Relaxed structures from a DFT study of an O vacancy in a stack of amorphous Al2O3 between W(110) electrodes

They can include metastable forms and reference structures, such as a clean host or a free molecule. Learned potentials proposed many of the starting structures, and made any amorphous part.

A periodic cell (Al66O99W80), relaxed in HSE06:
245
Lattice="10.3903 0 0 -0.9665 10.9352 0 0.3801 0.9624 27.1778" pbc="T T T"
W 9.989 0.821 0.042
W 4.673 2.262 0.001
W 9.698 3.633 0.005
W 7.05 4.45 0.021
W 4.135 7.76 0.005
W 2.114 0.211 0.086
W 1.898 2.991 0.085
W 6.871 7.128 0.12
W 1.363 8.515 0.12
W 9.208 9.032 0.107
W 6.48 9.885 0.122
W 4.377 5.033 0.174
W 0.738 1.976 2.225
W 8.477 2.656 2.183
W 0.461 4.746 2.193
W 8.233 5.382 2.187
W 2.907 6.787 2.245
W 0.248 7.43 2.236
W 2.67 9.492 2.242
W 7.738 10.863 2.239
W 6.037 0.623 2.27
W 3.41 1.275 2.266
W 5.82 3.342 2.259
W 3.133 4.001 2.252
W 5.575 6.096 2.286
W 7.995 8.113 2.272
W 5.301 8.823 2.279
W -0.005 10.183 2.299
W 2.177 0.265 4.487
W 9.903 0.959 4.5
W 7.256 1.618 4.467
W 4.595 2.316 4.476
W 1.925 3.004 4.471
W 9.663 3.684 4.458
W 7.021 4.356 4.456
W 4.336 5.066 4.475
W 1.687 5.74 4.459
W 9.416 6.427 4.491
W 6.762 7.103 4.488
W 4.101 7.8 4.487
W 1.443 8.47 4.496
W 9.18 9.161 4.509
W 6.524 9.832 4.508
W 3.862 10.52 4.507
W 6.067 0.607 6.749
W 3.383 1.3 6.724
W 0.751 1.956 6.739
W 8.469 2.663 6.718
W 5.801 3.341 6.659
W 3.151 4.008 6.675
W 0.478 4.713 6.688
W 8.197 5.428 6.675
W 5.549 6.06 6.685
W 2.874 6.767 6.73
W 0.218 7.458 6.746
W 5.325 8.805 6.749
W 2.648 9.498 6.734
W 7.973 8.147 6.753
W 0.013 10.167 6.768
W 7.746 10.855 6.752
W 9.614 3.748 8.792
W 1.732 5.651 8.819
W 9.892 0.883 8.932
W 7.202 1.707 8.903
W 4.557 2.214 8.92
W 1.923 3.027 8.927
W 6.992 4.303 8.898
W 4.302 4.999 8.868
W 9.465 6.451 8.93
W 6.796 7.091 8.949
W 4.077 7.669 8.942
W 3.846 10.469 8.917
W 9.154 9.19 9.017
W 6.543 9.773 9.019
W 1.295 11.091 9.008
W 1.527 8.477 9.052
O 0.208 2.509 10.108
O 8.263 0.545 10.328
O 2.926 1.831 10.305
O 0.804 6.838 10.261
O 5.045 9.974 10.442
Al 5.668 3.473 11.115
Al 5.282 6.426 11.123
Al 8.103 4.944 11.177
Al 7.811 7.709 11.271
O 8.577 9.293 11.279
Al 6.091 0.469 11.594
Al 2.145 7.057 11.577
Al 1.969 10.079 11.624
Al 0.123 2.755 11.842
O 6.352 5.005 12.11
O 3.706 6.104 12.102
O 8.762 6.444 12.122
Al 8.035 10.749 12.137
Al 3.041 1.869 12.189
O 6.318 2.162 12.19
O 9.418 4.07 12.172
O 1.757 3.184 12.301
O 4.203 3.345 12.34
O 3.453 11.146 12.359
O 0.989 11.363 12.429
O 9.906 1.28 12.484
O 6.21 7.486 12.55
O 1.329 5.834 12.644
O 1.604 8.559 12.601
O 6.337 10.466 12.626
Al 2.763 4.63 12.805
Al 10.036 5.544 12.963
Al 5.912 9.002 13.482
Al 0.738 0.544 13.746
Al 5.342 2.624 13.693
Al 6.133 5.844 13.669
O 8.824 10.282 13.884
O 4.275 9.301 14.106
O 3.666 1.728 14.247
Al 0.88 8.561 14.269
Al 3.731 11.069 14.411
O 6.101 1.23 14.591
O 0.834 2.196 14.591
O 5.605 4.18 14.601
O 2.895 4.336 14.567
O 9.935 5.116 14.67
O 4.87 6.625 14.742
O 0.875 10.259 14.825
O 8.17 3.09 14.93
O 7.423 5.988 14.899
O 9.707 7.858 14.918
O 6.892 8.622 14.896
Al 9.899 3.357 15.061
Al 3.818 7.982 15.233
O 2.089 7.76 15.266
Al 8.53 9.221 15.253
Al 2.544 2.663 15.369
Al 7.447 1.57 15.77
Al 7.04 4.29 15.841
Al 4.144 4.946 15.783
Al 9.092 6.33 15.809
Al 6.274 7.236 15.989
O 3.351 10.589 16.189
O 9.194 1.272 16.418
Al 1.577 10.51 16.475
O 1.984 1.255 16.684
O 3.54 3.436 16.728
O 0.306 3.452 16.699
O 4.867 8.335 16.655
O 6.164 10.966 16.745
O 6.574 2.802 16.768
O 5.825 5.506 16.815
O 3.203 6.144 16.815
O 8.342 4.949 17.037
Al 1.667 7.231 17.021
O 8.752 9.669 16.955
O 0.14 6.242 17.14
O 7.705 7.334 17.081
Al 0.342 1.731 17.15
Al 4.779 10.03 17.217
O 1.28 9.018 17.352
Al 9.926 4.642 17.733
Al 7.72 11.035 17.765
Al 6.993 5.872 18.269
Al 3.408 3.14 18.445
Al 8.479 8.459 18.351
Al 6.449 2.59 18.456
Al 3.798 6.365 18.472
O 10.343 0.928 18.698
O 2.389 7.399 18.785
O 7.783 1.501 18.887
O 4.773 2.053 18.902
O 7.373 9.735 19.025
O 4.655 10.257 18.986
O 6.652 4.247 19.145
O 5.441 6.785 19.052
O 9.815 3.749 19.215
Al 1.431 8.911 19.202
O 1.829 10.767 19.173
O 1.951 2.616 19.31
O 3.539 4.756 19.258
O 8.149 6.801 19.406
O -0.311 8.372 19.366
Al 1.413 0.93 19.745
Al 3.552 11.402 19.766
Al 8.946 2.14 20.114
Al 6.262 10.425 20.264
Al 0.779 3.78 20.437
Al 9.58 7.021 20.405
Al 5.579 7.189 20.742
Al 6.576 4.168 20.898
O 0.168 5.556 20.908
Al 3.631 4.757 21.043
O 6.075 0.749 21.096
O 10.431 2.336 21.138
O 1.912 8.832 21.067
O 7.679 11.492 21.196
O 3.664 0.807 21.321
O 7.733 2.949 21.265
O 3.917 6.527 21.326
O 5.938 8.843 21.276
O 0.147 10.986 21.275
O 4.936 3.609 21.404
O 6.586 5.87 21.465
O 2.19 3.949 21.611
Al 1.674 10.402 21.916
O 9.488 7.491 22.139
Al 2.751 7.664 22.123
Al 4.795 1.914 22.15
Al 10.313 0.935 22.347
Al 7.444 1.382 22.354
Al -0.032 5.922 22.675
O 3.864 8.808 22.9
Al 7.208 6.123 23.1
O 1.593 6.72 23.136
Al 5.758 9.097 23.133
O 8.67 5.154 23.199
O 6.117 2.132 23.328
Al 2.12 3.275 23.295
O 6.416 10.721 23.432
O 1.208 1.721 23.478
O 8.958 1.92 23.482
O 7.212 7.892 23.462
Al 8.931 8.537 23.502
O 9.05 10.324 23.482
O 3.63 2.112 23.627
O 1.874 10.3 23.677
O 0.536 4.416 23.761
Al 9.232 3.67 24.09
O 3.094 4.612 24.052
O 5.794 5.759 24.068
Al 3.422 9.563 24.493
Al 7.78 11.102 24.521
Al 1.387 11.802 24.591
Al 1.812 5.702 24.68
Al 5.115 2.007 24.817
O 9.684 7.643 24.838
O 5.146 8.713 24.871
Al 4.578 4.755 25.067
O 4.036 11.152 25.072
Al 5.804 7.112 25.303
O 8.519 4.065 25.727
O 8.641 1.331 25.941
O 2.816 8.544 25.868
O 7.879 9.771 25.869
W 9.879 7.355 26.663
W 2.085 6.657 27.107
W 7.623 2.661 27.15
W 4.25 11.436 27.156
